Relaxed structures from a DFT study of SiBr adsorbed on Si-terminated C49-TiSi2(021) (axes a < c < b)

They can include metastable forms and reference structures, such as a clean host or a free molecule. Learned potentials proposed many of the starting structures, and made any amorphous part.

A slab (BrSi61Ti30), relaxed in rev-vdW-DF2 with the first 50 atoms held:
92
Lattice="11.7086 0 0 -1.6479 11.592 0 0 0 25" pbc="T T F"
Si 1.822 2.099 6
Si 10.859 4.418 6
Si 8.188 6.736 6
Si 5.517 9.055 6
Si 2.845 11.373 6
Si 8.806 2.053 6.371
Si 6.135 4.371 6.371
Si 3.464 6.689 6.371
Si 0.793 9.008 6.371
Si 9.83 11.326 6.371
Ti 7.108 0.096 7.026
Ti 4.437 2.414 7.026
Ti 1.766 4.732 7.026
Ti -0.906 7.051 7.026
Ti 8.132 9.369 7.026
Ti 11.299 2.226 7.299
Ti 8.627 4.544 7.299
Ti 5.956 6.863 7.299
Ti 3.285 9.181 7.299
Ti 0.614 11.499 7.299
Si 9.6 0.269 7.954
Si 6.929 2.587 7.954
Si 4.258 4.906 7.954
Si 1.586 7.224 7.954
Si -1.085 9.543 7.954
Si 4.876 0.222 8.325
Si 2.205 2.541 8.325
Si -0.466 4.859 8.325
Si 8.571 7.177 8.325
Si 5.9 9.496 8.325
Si 0.732 0.844 9.162
Si 9.77 3.162 9.162
Si 7.098 5.481 9.162
Si 4.427 7.799 9.162
Si 1.756 10.117 9.162
Si 7.717 0.797 9.533
Si 5.045 3.115 9.533
Si 2.374 5.434 9.533
Si -0.297 7.752 9.533
Si 8.74 10.07 9.533
Ti 3.347 1.158 10.188
Ti 0.676 3.477 10.188
Ti 9.713 5.795 10.188
Ti 7.042 8.114 10.188
Ti 4.371 10.432 10.188
Ti 10.209 0.97 10.46
Ti 7.538 3.289 10.46
Ti 4.866 5.607 10.46
Ti 2.195 7.926 10.46
Ti -0.476 10.244 10.46
Si 5.831 1.358 11.103
Si 3.169 3.652 11.135
Si 0.497 5.969 11.133
Si 9.536 8.288 11.135
Si 6.889 10.601 11.103
Si 1.146 1.317 11.521
Si 10.183 3.639 11.524
Si 7.507 5.958 11.521
Si 4.822 8.244 11.499
Si 2.138 10.571 11.499
Si 8.713 1.945 12.34
Si 6.041 4.269 12.331
Si 3.362 6.567 12.33
Si 0.685 8.888 12.33
Si 9.743 11.219 12.331
Si 4.952 11.104 12.628
Si 3.923 1.842 12.835
Si 1.245 4.133 12.806
Si 10.282 6.452 12.806
Si 7.637 8.782 12.835
Ti 3.241 9.131 13.331
Ti 11.244 2.157 13.36
Ti 8.566 4.481 13.36
Ti 5.908 6.808 13.384
Ti 0.565 11.445 13.384
Ti 6.458 2.038 13.543
Ti 7.474 11.318 13.543
Ti 3.785 4.356 13.612
Ti 1.113 6.677 13.608
Ti 10.147 8.996 13.612
Si 4.83 0.029 14.278
Si 5.714 9.427 14.278
Si 2.114 2.447 14.372
Si -0.549 4.768 14.367
Si 8.487 7.077 14.372
Si 8.903 2.167 14.699
Si 6.196 4.45 14.653
Si 3.528 6.771 14.652
Si 0.865 9.082 14.652
Si 9.898 11.398 14.653
Si 7.127 0.119 15.295
Br 7.247 0.26 17.547

A slab (BrSi61Ti30), relaxed in rev-vdW-DF2 with the first 50 atoms held:
92
Lattice="11.7086 0 0 -1.6479 11.592 0 0 0 25" pbc="T T F"
Si 1.822 2.099 6
Si 10.859 4.418 6
Si 8.188 6.736 6
Si 5.517 9.055 6
Si 2.845 11.373 6
Si 8.806 2.053 6.371
Si 6.135 4.371 6.371
Si 3.464 6.689 6.371
Si 0.793 9.008 6.371
Si 9.83 11.326 6.371
Ti 7.108 0.096 7.026
Ti 4.437 2.414 7.026
Ti 1.766 4.732 7.026
Ti -0.906 7.051 7.026
Ti 8.132 9.369 7.026
Ti 11.299 2.226 7.299
Ti 8.627 4.544 7.299
Ti 5.956 6.863 7.299
Ti 3.285 9.181 7.299
Ti 0.614 11.499 7.299
Si 9.6 0.269 7.954
Si 6.929 2.587 7.954
Si 4.258 4.906 7.954
Si 1.586 7.224 7.954
Si -1.085 9.543 7.954
Si 4.876 0.222 8.325
Si 2.205 2.541 8.325
Si -0.466 4.859 8.325
Si 8.571 7.177 8.325
Si 5.9 9.496 8.325
Si 0.732 0.844 9.162
Si 9.77 3.162 9.162
Si 7.098 5.481 9.162
Si 4.427 7.799 9.162
Si 1.756 10.117 9.162
Si 7.717 0.797 9.533
Si 5.045 3.115 9.533
Si 2.374 5.434 9.533
Si -0.297 7.752 9.533
Si 8.74 10.07 9.533
Ti 3.347 1.158 10.188
Ti 0.676 3.477 10.188
Ti 9.713 5.795 10.188
Ti 7.042 8.114 10.188
Ti 4.371 10.432 10.188
Ti 10.209 0.97 10.46
Ti 7.538 3.289 10.46
Ti 4.866 5.607 10.46
Ti 2.195 7.926 10.46
Ti -0.476 10.244 10.46
Si 5.862 1.332 11.117
Si 3.17 3.655 11.144
Si 0.502 5.976 11.129
Si 9.535 8.288 11.125
Si 6.864 10.606 11.127
Si 1.133 1.312 11.518
Si 10.183 3.642 11.508
Si 7.525 5.966 11.517
Si 4.847 8.287 11.516
Si 2.168 10.604 11.519
Si 8.718 1.946 12.321
Si 6.062 4.27 12.32
Si 3.374 6.598 12.317
Si 0.703 8.915 12.327
Si 9.747 11.241 12.388
Si 3.993 1.797 12.755
Si 1.245 4.17 12.796
Si 10.295 6.458 12.788
Si 7.623 8.775 12.788
Si 4.945 11.093 12.8
Ti 8.593 4.484 13.342
Ti 5.916 6.815 13.334
Ti 3.233 9.133 13.342
Ti 11.232 2.208 13.365
Ti 0.58 11.468 13.38
Ti 6.479 2.044 13.611
Ti 3.832 4.411 13.586
Ti 1.115 6.696 13.619
Ti 10.151 8.97 13.572
Ti 7.463 11.305 13.573
Si 2.294 2.515 14.291
Si 8.492 7.071 14.341
Si 5.817 9.393 14.342
Si 4.826 0.117 14.365
Si -0.567 4.792 14.358
Si 8.902 2.108 14.643
Si 6.235 4.465 14.636
Si 3.548 6.799 14.63
Si 0.845 9.108 14.649
Si 9.846 11.267 14.753
Si 0.736 1.573 15.616
Br 0.802 1.798 17.846
